Relaxed point defects in Na3ZnBe2P3 (Cmcm)

Each is one defect in a periodic cell, named by the atoms that it adds and removes. Nearby atoms may have rearranged, and its site needn't be the most stable one. Unless it was free, the lattice is the bulk crystal's, which may come from another functional.

One P vacancy (Be12Na18P17Zn6, charge +3), relaxed in r2SCAN:
53
Lattice="0 6.5537 -8.7244 5.6761 -3.2769 -8.7244 -5.6761 -3.2769 -8.7244" pbc="T T T"
Na -0.013 -0.123 -21.729
Zn -0.003 2.173 -19.774
P -2.007 1.028 -19.722
P 1.997 1.021 -19.729
P -0.011 -2.085 -19.551
Be -1.909 -1.091 -19.627
Be 1.885 -1.091 -19.631
Be -3.798 2.185 -19.641
Be 3.773 2.184 -19.645
Zn -0.002 -4.38 -19.546
Na 0 0.125 -17.646
Na -1.827 3.176 -17.622
Na 1.825 3.178 -17.617
Zn 0.011 -1.648 -15.266
P -2.093 -1.029 -15.262
P 2.114 -1.023 -15.259
Be -1.856 1.062 -15.265
Be 1.891 1.081 -15.263
P 0.015 2.041 -15.287
P -3.661 2.199 -15.271
P 3.704 2.206 -15.269
Na -2.03 -3.195 -13.006
Na 2.019 -3.19 -13.004
Na -3.799 -0.017 -12.986
Na 3.802 -0.018 -12.985
Na 1.84 3.202 -12.954
Na -0.001 0.093 -12.911
Na -1.846 3.18 -12.943
P -0.01 -2.087 -10.985
Be -1.91 -1.093 -10.896
Be 1.886 -1.092 -10.893
P -2.006 1.026 -10.882
P 1.996 1.02 -10.88
P -0.012 4.467 -10.906
P -3.685 -2.255 -10.84
P 3.677 -2.248 -10.832
Zn -0.003 2.172 -10.849
Na -0.008 -0.009 -8.798
Na -3.677 0.082 -8.783
Na 3.674 0.072 -8.793
Na -1.911 3.287 -8.806
Na 1.913 3.286 -8.806
Na -0.013 6.454 -8.809
Be 3.249 -2.427 -6.561
Be -3.216 -2.435 -6.545
Zn -0.013 -2.236 -6.535
P 1.934 -0.963 -6.544
P -1.947 -0.94 -6.536
Be -1.816 1.128 -6.538
Be 1.843 1.116 -6.545
P 0.018 2.111 -6.528
Zn 0.019 4.366 -6.546
Na 0.001 0.037 -4.265

One P vacancy (Be12Na18P17Zn6, charge -3), relaxed in r2SCAN:
53
Lattice="0 6.5537 -8.7244 5.6761 -3.2769 -8.7244 -5.6761 -3.2769 -8.7244" pbc="T T T"
Na 0.012 0.107 -21.847
Zn -0.004 2.19 -19.762
P -0.023 -2.045 -19.681
Be -3.786 2.209 -19.655
Be -1.907 -1.058 -19.623
Be 1.874 -1.063 -19.601
P -2.024 1.045 -19.588
P 2.003 1.028 -19.557
Be 3.749 2.206 -19.648
Zn -0.013 -4.358 -19.501
Na 0.007 -6.453 -17.434
Na -3.742 0.041 -17.395
Na 3.755 0.042 -17.388
Na -1.832 -3.177 -17.288
Na 1.852 -3.193 -17.288
Na 0.011 -0.163 -17.236
Zn 0.025 -4.517 -15.287
P -1.993 -1.001 -15.263
P 2.009 -1.013 -15.26
Be -1.921 1.094 -15.259
Be 1.94 1.097 -15.257
P -3.634 2.365 -15.274
P 3.661 2.369 -15.274
P 0.015 2.104 -15.239
Na -1.826 -3.186 -13.259
Na 1.835 -3.188 -13.267
Na -0.001 -0.188 -13.293
Na -3.761 0.034 -13.109
Na 3.766 0.031 -13.113
Na -1.94 3.339 -13.104
Na 1.934 3.34 -13.108
P -3.674 -2.245 -10.977
P 3.635 -2.239 -10.996
P -0.026 -2.046 -10.867
Be -1.913 -1.072 -10.903
Be 1.873 -1.071 -10.919
P -2.025 1.04 -10.873
P 2.001 1.036 -10.884
Zn -0.011 2.176 -10.921
P -0.021 4.494 -10.905
Na -1.907 -3.233 -8.727
Na 1.897 -3.241 -8.721
Na 0.006 0.031 -8.682
Be -3.649 -2.044 -6.551
Be 3.68 -2.025 -6.554
P 0.015 2.198 -6.55
Zn 0.006 -2.15 -6.529
P -1.901 -0.934 -6.545
P 1.92 -0.933 -6.532
Be -1.858 1.203 -6.538
Be 1.893 1.209 -6.537
Zn 0.013 4.514 -6.536
Na 0.007 0.056 -4.38

One P vacancy (Be12Na18P17Zn6, charge +1), relaxed in r2SCAN:
53
Lattice="0 6.5537 -8.7244 5.6761 -3.2769 -8.7244 -5.6761 -3.2769 -8.7244" pbc="T T T"
Na 0 -0.003 -21.798
Zn -0.009 -4.389 -19.641
P -0.016 -2.084 -19.622
Be -1.913 -1.098 -19.638
Be 1.877 -1.096 -19.612
P -2.014 1.02 -19.637
P 1.994 1.011 -19.606
Be -3.796 2.182 -19.632
Zn -0.013 2.167 -19.633
Be 3.765 2.181 -19.625
Na -1.892 -3.268 -17.456
Na -3.761 0.004 -17.469
Na -0.068 0.035 -17.498
Na 3.767 0.009 -17.463
Na -1.927 3.261 -17.48
P 0.033 -4.435 -15.271
Zn 0.178 -2.068 -15.269
P -1.948 -1.024 -15.267
Be -1.914 1.074 -15.263
Be 1.831 1.216 -15.259
P -0.035 2.088 -15.265
P -3.681 2.239 -15.256
P 3.658 2.223 -15.27
Na -1.886 -3.26 -13.091
Na -3.753 0.011 -13.051
Na 3.766 0.005 -13.07
Na 1.898 3.293 -13.06
Na 1.888 -3.361 -13.042
Na -0.082 0.023 -13.034
Na -1.921 3.263 -13.048
P -3.68 -2.265 -10.916
P 3.663 -2.255 -10.937
P -0.018 -2.086 -10.916
Be -1.912 -1.098 -10.903
Be 1.879 -1.098 -10.932
P -2.012 1.024 -10.878
P 1.996 1.009 -10.927
Zn -0.004 2.172 -10.896
P -0.018 4.472 -10.887
Na 1.902 -3.245 -8.766
Na -3.775 -0.075 -8.77
Na 0.036 -0.018 -8.773
Be -3.805 -2.211 -6.542
Zn 0.012 -2.151 -6.549
Be 3.785 -2.159 -6.542
P -2.035 -1.049 -6.547
P 2.009 -1.015 -6.549
Be -1.754 0.962 -6.536
Be 1.922 1.104 -6.542
P -0.014 2.061 -6.543
Zn -0.001 4.372 -6.536
Na 0.019 -0.021 -4.318
Na -0.002 0.003 -0.009

One P vacancy (Be12Na18P17Zn6, charge -1), relaxed in r2SCAN:
53
Lattice="0 6.5537 -8.7244 5.6761 -3.2769 -8.7244 -5.6761 -3.2769 -8.7244" pbc="T T T"
Na 0 0.091 -21.809
P -0.018 -2.058 -19.758
Be -1.907 -1.075 -19.679
Be 1.878 -1.075 -19.666
Zn -0.005 2.173 -19.658
Zn -0.013 -4.358 -19.56
P -2.026 1.03 -19.589
P 2.006 1.017 -19.559
Be -3.799 2.194 -19.616
Be 3.768 2.187 -19.599
Na 0.014 -6.497 -17.459
Na 0.006 -0.162 -17.383
Na -3.767 -0.011 -17.445
Na 3.775 -0.011 -17.438
Zn 0.062 -2.954 -15.298
P -1.925 -1.125 -15.26
P 1.954 -1.133 -15.276
Be -1.878 1.072 -15.268
Be 1.885 1.059 -15.276
P 0.012 2.08 -15.257
P 3.723 2.325 -15.277
P -3.697 2.359 -15.266
Na 0.016 -0.189 -13.182
Na -3.774 -0.01 -13.091
Na 3.77 -0.01 -13.099
Na -1.94 3.322 -13.087
Na 1.93 3.308 -13.097
Na -1.907 -3.238 -13.009
Na 1.945 -3.241 -12.997
P -2.015 1.028 -10.956
P 1.995 1.024 -10.957
Zn -0.01 2.166 -10.959
P -3.681 -2.25 -10.9
P 3.651 -2.25 -10.903
Be -1.901 -1.082 -10.893
Be 1.869 -1.082 -10.891
P -0.015 4.472 -10.909
P -0.021 -2.066 -10.787
Na -3.715 0.063 -8.812
Na 3.732 0.066 -8.798
Na 1.906 -3.276 -8.723
Na -1.929 -3.248 -8.716
Na -0.006 0.043 -8.719
Be 3.81 -2.081 -6.57
P 0.023 2.121 -6.551
Zn -0.006 -2.168 -6.545
Be -3.848 -2.02 -6.495
P -2.007 -0.965 -6.537
P 2.013 -0.976 -6.522
Be -1.87 1.132 -6.539
Be 1.919 1.133 -6.529
Zn 0.025 4.422 -6.529
Na -0.004 0.041 -4.337

One Be vacancy (Be11Na18P18Zn6, charge -2), loosely relaxed in r2SCAN:
53
Lattice="0 6.5537 -8.7244 5.6761 -3.2769 -8.7244 -5.6761 -3.2769 -8.7244" pbc="T T T"
Na 0.016 -0.013 -21.854
Be -1.907 -1.1 -19.659
P -2.012 1.019 -19.656
Be -3.8 2.183 -19.663
Zn 0.005 2.169 -19.654
Zn -0.001 -4.388 -19.625
P -0.013 -2.085 -19.634
Be 1.882 -1.099 -19.63
P 2.004 1.005 -19.622
Be 3.766 2.175 -19.62
Na -1.905 -3.258 -17.413
Na -3.771 -0.023 -17.407
Na 0.04 -0.01 -17.402
Na -5.667 3.255 -17.414
Na 1.883 3.288 -17.405
P 0.02 -4.479 -15.267
Zn 0.026 -2.139 -15.267
P -1.978 -1.017 -15.275
P 1.972 -0.986 -15.264
Be -1.878 1.086 -15.269
Be 1.855 1.077 -15.268
P 0.004 2.09 -15.273
P -3.669 2.229 -15.269
P 3.674 2.259 -15.271
Na 2.032 -3.181 -13.258
Na 3.779 -0.139 -13.242
Na -1.905 -3.258 -13.133
Na -3.789 -0.017 -13.142
Na 0.031 -0.012 -13.138
Na -1.911 3.306 -13.137
Na 1.898 3.288 -13.136
P -3.679 -2.268 -10.914
P 3.659 -2.26 -10.876
P -0.016 -2.08 -10.894
Be -1.914 -1.098 -10.901
Be 1.875 -1.091 -10.891
P -2.017 1.014 -10.925
P 2.004 1.01 -10.919
Zn -0.005 2.161 -10.907
P -0.014 4.469 -10.921
Na -1.921 -3.25 -8.683
Na -3.653 0.093 -8.552
Na -1.89 3.13 -8.566
Na -0.16 0.067 -8.542
Be -3.726 -2.237 -6.544
Zn -0.041 -2.176 -6.545
Be 3.79 -2.182 -6.545
P -2.02 -1.08 -6.546
P 2.003 -1.016 -6.544
Be 1.921 1.148 -6.544
P 0.077 2.111 -6.545
Zn 0.025 4.361 -6.542
Na -0.158 0.07 -4.548

One Be vacancy (Be11Na18P18Zn6, charge -1, atomic moments summing to 0.6 μB), relaxed in r2SCAN:
53
Lattice="0 6.5537 -8.7244 5.6761 -3.2769 -8.7244 -5.6761 -3.2769 -8.7244" pbc="T T T"
Na -0.003 0 -21.815
Be -1.907 -1.101 -19.653
P -2.01 1.02 -19.65
Be -3.798 2.183 -19.656
Zn 0.007 2.169 -19.651
Zn 0.001 -4.384 -19.627
P -0.013 -2.085 -19.64
Be 1.882 -1.098 -19.631
P 2.004 1.007 -19.627
Be 3.768 2.175 -19.622
Na -1.907 3.272 -17.453
Na -3.77 -0.003 -17.443
Na 0.034 -0.005 -17.434
Na 1.99 -3.193 -17.331
P -0.011 -4.456 -15.267
Zn 0.006 -2.125 -15.27
P -1.996 -0.998 -15.274
P 1.968 -1.009 -15.269
Be -1.883 1.103 -15.269
Be 1.877 1.072 -15.27
P 0.003 2.09 -15.274
P -3.662 2.259 -15.271
P 3.666 2.262 -15.269
Na 1.995 -3.197 -13.208
Na 3.766 -0.14 -13.2
Na -1.905 -3.272 -13.098
Na -3.778 -0.011 -13.106
Na 0.033 -0.014 -13.119
Na -1.91 3.28 -13.089
Na 1.905 3.275 -13.093
P -3.678 -2.266 -10.909
P 3.665 -2.26 -10.89
P -0.013 -2.082 -10.893
Be -1.911 -1.098 -10.905
Be 1.879 -1.094 -10.896
P -2.013 1.015 -10.916
P 2.003 1.01 -10.916
Zn -0.004 2.162 -10.906
P -0.013 4.468 -10.918
Na 1.906 -3.276 -8.721
Na 5.675 -3.277 -8.724
Na 3.77 0.007 -8.72
Na -0.107 0.043 -8.621
Na -1.907 3.147 -8.61
Be -3.809 -2.177 -6.544
Zn 0.023 -2.174 -6.542
Be 3.785 -2.186 -6.543
P -1.993 -1.138 -6.544
P 2.015 -1.009 -6.543
Be 1.92 1.136 -6.545
P 0.084 2.105 -6.547
Zn -0.002 4.382 -6.541
Na -0.103 0.051 -4.465

One Zn vacancy (Be12Na18P18Zn5, charge -2), loosely relaxed in r2SCAN:
53
Lattice="0 6.5537 -8.7244 5.6761 -3.2769 -8.7244 -5.6761 -3.2769 -8.7244" pbc="T T T"
Na 0.003 0.032 -21.861
Be -3.789 2.18 -19.669
Be 3.761 2.18 -19.668
Zn -0.004 -4.387 -19.622
P -0.014 -2.084 -19.639
Be -1.906 -1.096 -19.622
Be 1.879 -1.096 -19.618
P -2.014 1.015 -19.639
P 2.001 1.007 -19.631
Zn -0.004 2.155 -19.62
Na 0.007 -6.531 -17.41
Na -3.737 -0.008 -17.402
Na 3.754 -0.01 -17.409
Na -1.919 3.278 -17.43
Na 1.927 3.286 -17.42
Na -1.743 -3.159 -17.231
Na 1.751 -3.156 -17.236
Na 0.006 -0.185 -17.216
P 0.013 -4.468 -15.277
P -2 -1.006 -15.262
P 2.023 -1.006 -15.265
Be -1.911 1.065 -15.265
Be 1.948 1.071 -15.267
P 0.018 2.093 -15.267
P -3.661 2.258 -15.271
P 3.685 2.264 -15.271
Na -1.742 -3.177 -13.297
Na 1.744 -3.165 -13.312
Na 0.012 -0.192 -13.312
Na -3.743 -0.013 -13.133
Na 3.747 -0.017 -13.128
Na -1.919 3.275 -13.12
Na 1.923 3.275 -13.124
P -3.673 -2.271 -10.928
P 3.661 -2.263 -10.931
P -0.013 -2.084 -10.881
Be -1.915 -1.096 -10.892
Be 1.889 -1.095 -10.898
P -2.021 1.014 -10.884
P 2.009 1.007 -10.891
Zn -0.004 2.145 -10.936
P -0.014 4.462 -10.933
Na 0.01 0.013 -8.69
Be -3.817 -2.189 -6.548
Zn 0.005 -2.159 -6.544
Be 3.846 -2.192 -6.545
P -2.005 -1.008 -6.547
P 2.022 -1.019 -6.541
Be -1.891 1.143 -6.543
Be 1.926 1.141 -6.541
P 0.019 2.088 -6.548
Zn 0.01 4.386 -6.541
Na 0.001 0.015 -4.403

One interstitial P atom (Be12Na18P19Zn6, charge +1, atomic moments summing to 0.9 μB), loosely relaxed in r2SCAN:
55
Lattice="0 6.5537 -8.7244 5.6761 -3.2769 -8.7244 -5.6761 -3.2769 -8.7244" pbc="T T T"
Na 0.001 -0.281 -21.669
Zn 0.003 2.164 -19.656
Zn -0.001 -4.398 -19.554
P -0.013 -2.097 -19.585
Be -1.914 -1.094 -19.621
Be 1.893 -1.093 -19.623
P -2.011 1.016 -19.599
P 2.008 1.007 -19.602
Be -3.787 2.172 -19.646
Be 3.766 2.173 -19.64
Na -3.772 -0.009 -17.462
Na 0 0.006 -17.455
P 0.001 -4.48 -16.296
Zn 0.001 -2.148 -15.27
P -2.01 -1.022 -15.264
P 2.023 -1.033 -15.265
Be -1.878 1.098 -15.262
Be 1.907 1.097 -15.262
P 0.016 2.081 -15.261
P -3.689 2.25 -15.275
P 3.704 2.259 -15.273
P 0.02 -4.481 -14.233
Na -3.781 -0.025 -13.061
Na 0.004 -0.005 -13.084
Na 3.778 -0.028 -13.052
Na -1.939 3.296 -13.091
Na 1.935 3.292 -13.092
Na -2.069 -3.151 -12.988
Na 2.086 -3.141 -12.989
P -2 1.024 -10.957
P 1.991 1.018 -10.951
Zn -0.003 2.166 -10.957
P -0.011 4.455 -10.983
P -3.676 -2.266 -10.884
P 3.67 -2.257 -10.873
P -0.009 -2.079 -10.87
Be -1.9 -1.093 -10.902
Be 1.88 -1.092 -10.896
Na 0 6.258 -8.863
Na -3.579 0.125 -8.818
Na 3.58 0.123 -8.823
Na -1.902 -3.277 -8.729
Na 1.902 -3.275 -8.728
Na 0.001 0.006 -8.736
Na -1.902 3.265 -8.74
Be -3.795 -2.177 -6.548
Zn 0.003 -2.171 -6.534
Be 3.818 -2.175 -6.55
P -2.014 -1.005 -6.539
P 2.022 -1.011 -6.538
Be -1.874 1.093 -6.539
Be 1.9 1.096 -6.538
P 0.013 2.069 -6.545
Zn 0.006 4.354 -6.539
Na -0.004 0.011 -4.339

One interstitial P atom (Be12Na18P19Zn6, charge +3), relaxed in r2SCAN:
55
Lattice="0 6.5537 -8.7244 5.6761 -3.2769 -8.7244 -5.6761 -3.2769 -8.7244" pbc="T T T"
Be -1.876 1.059 -22.478
Na 0.434 -0.183 -21.766
P -1.971 1.043 -20.278
Be -1.868 -1.086 -19.875
Be -3.768 2.207 -19.882
Zn 0.041 2.191 -19.851
Zn 0.03 -4.368 -19.661
P 0.025 -2.066 -19.66
P 2.036 1.028 -19.652
Be 3.806 2.202 -19.683
Be 1.931 -1.086 -19.621
Na -1.878 -3.071 -17.676
Na 0.096 0.009 -17.542
P -1.959 -0.998 -15.411
Be -1.84 1.101 -15.396
P 0.038 2.098 -15.409
P -3.611 2.259 -15.406
Zn 0.041 -2.113 -15.296
P 2.064 -0.978 -15.323
Be 1.91 1.144 -15.321
P -0.009 -4.49 -14.969
P 3.739 2.386 -15.028
Na 2.014 -3.183 -13.078
Na 3.818 -0.1 -13.074
Na -3.717 0.011 -13.103
Na 0.029 0.039 -13.103
Na 1.544 3.066 -13.064
Na -1.88 3.271 -13.096
Na -1.829 -2.852 -13.048
P -3.642 -2.244 -10.954
P 3.702 -2.234 -10.984
P 2.021 1.048 -10.97
P 0.025 4.481 -11.001
P 0.019 -2.057 -10.937
Be -1.877 -1.063 -10.909
Be 1.923 -1.07 -10.943
P -1.983 1.035 -10.925
Zn 0 2.174 -10.909
Na 1.821 -3.349 -8.951
Na -5.48 -3.342 -8.947
Na 1.926 3.283 -8.863
Na -1.85 -3.209 -8.823
Na -3.708 0.035 -8.792
Na -0.017 0.04 -8.804
Na -1.853 3.24 -8.812
P 3.848 -2.112 -7.265
Be -3.711 -2.213 -6.568
Zn 0.003 -2.173 -6.58
P -1.987 -0.981 -6.559
Be -1.851 1.124 -6.577
Be 1.972 1.14 -6.568
P 0.048 2.095 -6.588
Zn 0.082 4.398 -6.58
P 2.102 -1.058 -6.288
Na -0.078 0.062 -4.348

One interstitial P atom (Be12Na18P19Zn6, charge -1), loosely relaxed in r2SCAN:
55
Lattice="0 6.5537 -8.7244 5.6761 -3.2769 -8.7244 -5.6761 -3.2769 -8.7244" pbc="T T T"
Na -0.001 -0.095 -21.852
Zn 0.003 -4.419 -19.654
P -2.002 0.992 -19.678
P 1.997 0.987 -19.685
Zn -0.001 2.131 -19.691
P -0.003 -2.108 -19.553
Be -1.896 -1.13 -19.627
Be 1.88 -1.127 -19.623
Be -3.788 2.155 -19.632
Be 3.77 2.154 -19.631
Na -3.6 0.094 -17.511
Na 3.595 0.076 -17.524
Na -0.007 -0.043 -17.445
Na -1.914 3.248 -17.438
Na 1.904 3.255 -17.444
Zn -0.008 -2.19 -15.263
P -2.03 -1.052 -15.261
P 2.014 -1.058 -15.277
Be -1.888 1.048 -15.261
Be 1.891 1.049 -15.274
P 0.001 2.033 -15.281
P -3.672 2.196 -15.264
P 3.663 2.208 -15.28
P 0.004 -4.512 -15.25
Na -1.977 -3.275 -13.133
Na 1.97 -3.268 -13.137
Na -0.003 -0.018 -13.089
Na -1.899 3.228 -13.089
Na 1.887 3.229 -13.091
Na -3.629 0.081 -13.011
Na 3.619 0.073 -13.018
P -0.006 -2.13 -10.97
P 3.665 -2.294 -10.852
Be -1.91 -1.137 -10.915
Be 1.895 -1.134 -10.92
P -2.01 0.984 -10.912
P 2.008 0.98 -10.927
P -0.007 4.43 -10.915
P -3.662 -2.3 -10.846
Zn 0 2.124 -10.806
Na -0.009 -0.329 -8.816
Na -3.736 -0.009 -8.686
Na 3.724 -0.016 -8.691
Na -0.006 6.495 -8.693
P 0.003 2.049 -7.649
P -1.986 -1.057 -6.554
P 1.978 -1.067 -6.551
Be -1.735 1.128 -6.553
Zn -0.011 4.238 -6.55
Be -3.766 -2.221 -6.538
Zn -0.008 -2.232 -6.538
Be 3.772 -2.223 -6.54
Be 1.736 1.128 -6.546
P -0.007 2.05 -5.46
Na -0.008 -0.283 -4.248

One interstitial P atom (Be12Na18P19Zn6, charge -3), relaxed in r2SCAN:
55
Lattice="0 6.5537 -8.7244 5.6761 -3.2769 -8.7244 -5.6761 -3.2769 -8.7244" pbc="T T T"
Na -0.004 -0.312 -21.801
Zn 0.009 2.174 -20.132
P -0.003 -2.069 -19.701
Be -1.891 -1.057 -19.66
Be 1.885 -1.056 -19.653
Be -3.759 2.191 -19.675
Be 3.75 2.195 -19.669
P -2.011 1.033 -19.557
P 2.016 1.028 -19.544
Zn 0.015 -4.392 -19.146
Na -3.759 0.023 -17.467
Na -0.001 0.034 -17.492
Na 3.766 0.015 -17.461
P 0.009 -4.427 -16.689
Be -1.557 -5.264 -15.306
Be 1.565 -5.246 -15.297
Zn -0.002 -2.429 -15.311
P -2 -1.019 -15.304
P 2.006 -1.026 -15.288
Be -1.918 1.111 -15.276
Be 1.936 1.118 -15.28
P -3.705 2.291 -15.31
P 3.714 2.305 -15.316
P 0.011 2.101 -15.245
P 0.009 -4.421 -13.888
Na 0.01 -0.101 -13.173
Na -2.028 3.373 -13.167
Na 2.019 3.369 -13.17
Na -2.118 -3.106 -13.098
Na 2.116 -3.08 -13.095
Na -3.829 -0.027 -13.059
Na 3.839 -0.032 -13.051
P -3.656 -2.25 -10.998
P 3.666 -2.237 -10.987
P -1.997 1.046 -10.982
P 2.001 1.042 -10.993
Zn 0.002 2.189 -11.015
P -0.006 4.483 -11.009
Be -1.879 -1.091 -10.936
Be 1.873 -1.086 -10.936
P 0 -2.053 -10.831
Na -1.909 -3.251 -8.775
Na 1.9 -3.26 -8.778
Na -3.544 0.191 -8.79
Na 3.547 0.152 -8.817
Na -0.005 6.23 -8.822
Na -0.004 0.003 -8.746
Zn -0.003 -2.116 -6.551
P -2.042 -0.99 -6.567
P 2.038 -1.001 -6.593
Be -1.878 1.11 -6.559
Be 1.898 1.11 -6.584
P 0.01 2.082 -6.6
Zn 0 4.366 -6.571
Na 0.006 0.11 -4.332

One interstitial P atom (Be12Na18P19Zn6, charge +2, atomic moments summing to 0.5 μB), relaxed in r2SCAN:
55
Lattice="0 6.5537 -8.7244 5.6761 -3.2769 -8.7244 -5.6761 -3.2769 -8.7244" pbc="T T T"
Be -1.981 1.157 -22.676
Na 0.343 -0.144 -21.761
P -1.965 1.042 -20.33
Be -1.872 -1.074 -19.859
Be -3.747 2.199 -19.941
Zn 0.029 2.194 -19.84
Be 3.808 2.21 -19.686
Zn 0.025 -4.375 -19.646
P 0.016 -2.068 -19.631
Be 1.921 -1.078 -19.619
P 2.032 1.038 -19.637
Na -5.263 3.095 -17.723
Na 0.086 0.009 -17.528
P -1.986 -0.997 -15.393
Be -1.844 1.104 -15.376
P 0.029 2.12 -15.398
Zn 0.009 -2.128 -15.307
P 2.033 -0.978 -15.329
Be 1.9 1.153 -15.327
P -3.615 2.262 -15.347
P 0.01 -4.498 -14.976
P 3.745 2.35 -15.02
Na 2.004 -3.191 -13.1
Na -1.848 -2.856 -13.063
Na 3.808 -0.089 -13.089
Na -3.725 0.019 -13.097
Na 0.026 0.034 -13.121
Na 1.562 3.078 -13.079
Na -1.889 3.277 -13.092
P -3.629 -2.24 -10.954
P 3.696 -2.231 -11.031
Be 1.925 -1.07 -10.957
P 2.024 1.049 -10.955
P 0.027 4.477 -11.024
P 0.023 -2.052 -10.939
Be -1.873 -1.057 -10.906
P -1.988 1.041 -10.92
Zn 0 2.173 -10.91
Na 1.837 -3.267 -8.889
Na -1.826 -3.184 -8.779
Na -3.717 0.037 -8.777
Na 0.006 0.033 -8.769
Na 3.724 0.131 -8.845
Na -1.864 3.265 -8.789
Na 1.915 3.253 -8.832
P 4.193 -2.349 -7.459
P -1.997 -0.976 -6.588
Be -1.874 1.13 -6.591
P 0.021 2.106 -6.617
Be -3.711 -2.193 -6.522
Zn 0.019 -2.124 -6.523
Be 1.921 1.119 -6.511
Zn 0.069 4.392 -6.538
P 2.024 -0.993 -6.202
Na -0.072 0.086 -4.38

One interstitial P atom (Be12Na18P19Zn6, charge -2, atomic moments summing to 0.4 μB), relaxed in r2SCAN:
55
Lattice="0 6.5537 -8.7244 5.6761 -3.2769 -8.7244 -5.6761 -3.2769 -8.7244" pbc="T T T"
Na 0 -0.125 -21.851
Zn 0.006 -4.42 -19.9
P -2.002 0.994 -19.671
P 2 0.991 -19.681
Zn 0 2.133 -19.697
P -0.001 -2.103 -19.553
Be -1.887 -1.134 -19.623
Be 1.879 -1.129 -19.623
Be -3.789 2.165 -19.629
Be 3.779 2.161 -19.631
Na -3.59 0.115 -17.502
Na 3.58 0.097 -17.509
Na -0.007 -0.046 -17.437
Na -1.924 3.231 -17.44
Na 1.918 3.238 -17.445
Zn -0.014 -2.186 -15.253
P -2.042 -1.052 -15.265
P 2.018 -1.065 -15.28
Be -1.889 1.049 -15.259
Be 1.888 1.046 -15.273
P 0 2.024 -15.291
P -3.676 2.193 -15.261
P 3.661 2.202 -15.274
P 0.003 -4.514 -15.227
Na -2.004 -3.258 -13.133
Na 1.985 -3.252 -13.133
Na -0.003 0.019 -13.052
Na 1.865 3.2 -13.053
Na -3.599 0.108 -13.036
Na 3.59 0.087 -13.04
Na -1.867 3.199 -13.049
P -0.004 -2.127 -10.971
Be -1.914 -1.135 -10.915
Be 1.905 -1.135 -10.919
P -2.01 0.986 -10.922
P 2.013 0.979 -10.932
P -0.005 4.437 -10.915
P -3.661 -2.296 -10.841
P 3.664 -2.293 -10.845
Zn 0.006 2.122 -10.566
Na -0.003 -0.343 -8.813
Na -3.764 -0.029 -8.723
Na 3.746 -0.042 -8.724
Na -0.001 6.537 -8.727
P 0.001 2.054 -7.756
P 1.968 -1.064 -6.553
P -1.984 -1.046 -6.557
Be -1.678 1.164 -6.554
Be 1.671 1.168 -6.551
Zn -0.011 4.18 -6.557
Be -3.759 -2.223 -6.527
Zn -0.014 -2.243 -6.548
Be 3.761 -2.227 -6.528
P -0.001 2.059 -5.335
Na -0.011 -0.334 -4.297

One interstitial Na atom (Be12Na19P18Zn6, charge +1), relaxed in r2SCAN:
55
Lattice="0 6.5537 -8.7244 5.6761 -3.2769 -8.7244 -5.6761 -3.2769 -8.7244" pbc="T T T"
Na -0.078 -0.05 -21.796
Zn 0.009 -4.395 -19.673
Be 1.892 -1.092 -19.728
P 2.01 1.003 -19.727
Zn 0.021 2.149 -19.743
Be -3.787 2.173 -19.689
Be 3.763 2.172 -19.734
P -0.001 -2.089 -19.627
Be -1.906 -1.104 -19.618
P -1.999 1.013 -19.646
Na -3.771 0.001 -17.451
Na -0.005 0.003 -17.454
Na 3.78 0.004 -17.46
Na -1.531 2.998 -17.49
Na 5.196 3.061 -17.479
Na 1.92 -2.739 -17.449
P -1.997 -1.012 -15.294
P 0.024 -4.478 -15.232
Zn -0.002 -2.161 -15.235
P 2.013 -1.004 -15.222
Be -1.874 1.087 -15.237
Be 1.907 1.101 -15.239
P 0.021 2.085 -15.236
P -3.653 2.276 -15.241
P 3.669 2.261 -15.225
Na -1.888 -3.295 -13.149
Na 1.909 -3.18 -13.076
Na -3.75 -0.013 -13.131
Na 0.006 0.001 -13.076
Na 3.771 0.008 -13.074
Na -1.822 3.216 -13.066
Na 1.904 3.276 -13.08
P -3.662 -2.279 -11.169
Be -1.9 -1.105 -10.963
P 3.669 -2.262 -10.918
P -0.005 -2.097 -10.923
Be 1.886 -1.093 -10.9
P -2.003 1.015 -10.926
P 2.006 1.008 -10.896
Zn 0.01 2.159 -10.894
P -0.011 4.465 -10.924
Na 1.888 -3.268 -8.731
Na -0.001 -0.001 -8.729
Na 3.77 0.001 -8.729
Na -3.817 -2.144 -8.569
P 2.008 -1.02 -6.568
Be 1.909 1.096 -6.561
P 0.014 2.091 -6.573
Zn 0.001 -2.157 -6.523
Be 3.78 -2.181 -6.507
P -2.019 -1.01 -6.514
Be -1.875 1.108 -6.507
Zn 0.014 4.389 -6.518
Be -3.762 -2.18 -6.186
Na 0.009 0.002 -4.409

One interstitial Be atom (Be13Na18P18Zn6, charge +2), relaxed in r2SCAN:
55
Lattice="0 6.5537 -8.7244 5.6761 -3.2769 -8.7244 -5.6761 -3.2769 -8.7244" pbc="T T T"
Na 0 -0.027 -21.765
Zn -0.014 -4.396 -19.673
P -0.011 -2.086 -19.669
Be 1.89 -1.09 -19.671
Be -1.908 -1.1 -19.646
P -2.018 1.012 -19.637
P 2.002 1.009 -19.596
Zn -0.025 2.148 -19.585
Be -3.792 2.18 -19.636
Be 3.79 2.17 -19.59
Na -0.039 -0.003 -17.518
Na -1.93 3.246 -17.5
Na 1.923 3.255 -17.484
P 0.067 -4.424 -15.263
Be 1.873 -3.24 -15.27
Zn -0.132 -2.088 -15.257
P 2.005 -1.088 -15.258
P -2.062 -0.978 -15.277
Be -1.901 1.115 -15.271
Be 1.895 1.126 -15.271
P 0 2.062 -15.278
P -3.676 2.262 -15.269
P 3.677 2.257 -15.27
Na -3.775 0.002 -13.074
Na -1.938 -3.281 -13.018
Na -0.028 0.018 -13.027
Na 3.792 0.005 -13.043
Na -1.903 3.237 -13.036
Na 1.918 3.259 -13.044
Na 1.889 -3.304 -12.682
P -1.991 1.025 -10.965
P -3.674 -2.265 -10.929
P -0.01 -2.092 -10.865
Be -1.892 -1.1 -10.941
Be 1.888 -1.089 -10.877
P 2.001 1.011 -10.932
Zn 0.011 2.17 -10.924
P -0.004 4.464 -10.914
P 3.678 -2.259 -10.843
Na -3.782 -0.014 -9.129
Na 0.031 0.029 -8.784
Na 3.742 0.017 -8.804
Na -1.878 3.26 -8.774
Na 1.892 3.277 -8.77
Be -3.748 -2.22 -6.535
Zn 0.099 -2.22 -6.548
Be 3.752 -2.2 -6.549
P -1.985 -1.023 -6.54
P 2.028 -0.997 -6.547
Be -1.824 1.098 -6.534
Be 1.884 1.099 -6.545
P 0.008 2.094 -6.543
Zn 0 4.393 -6.542
Na 0.035 0.009 -4.312
Na 0.027 -0.017 -0.047
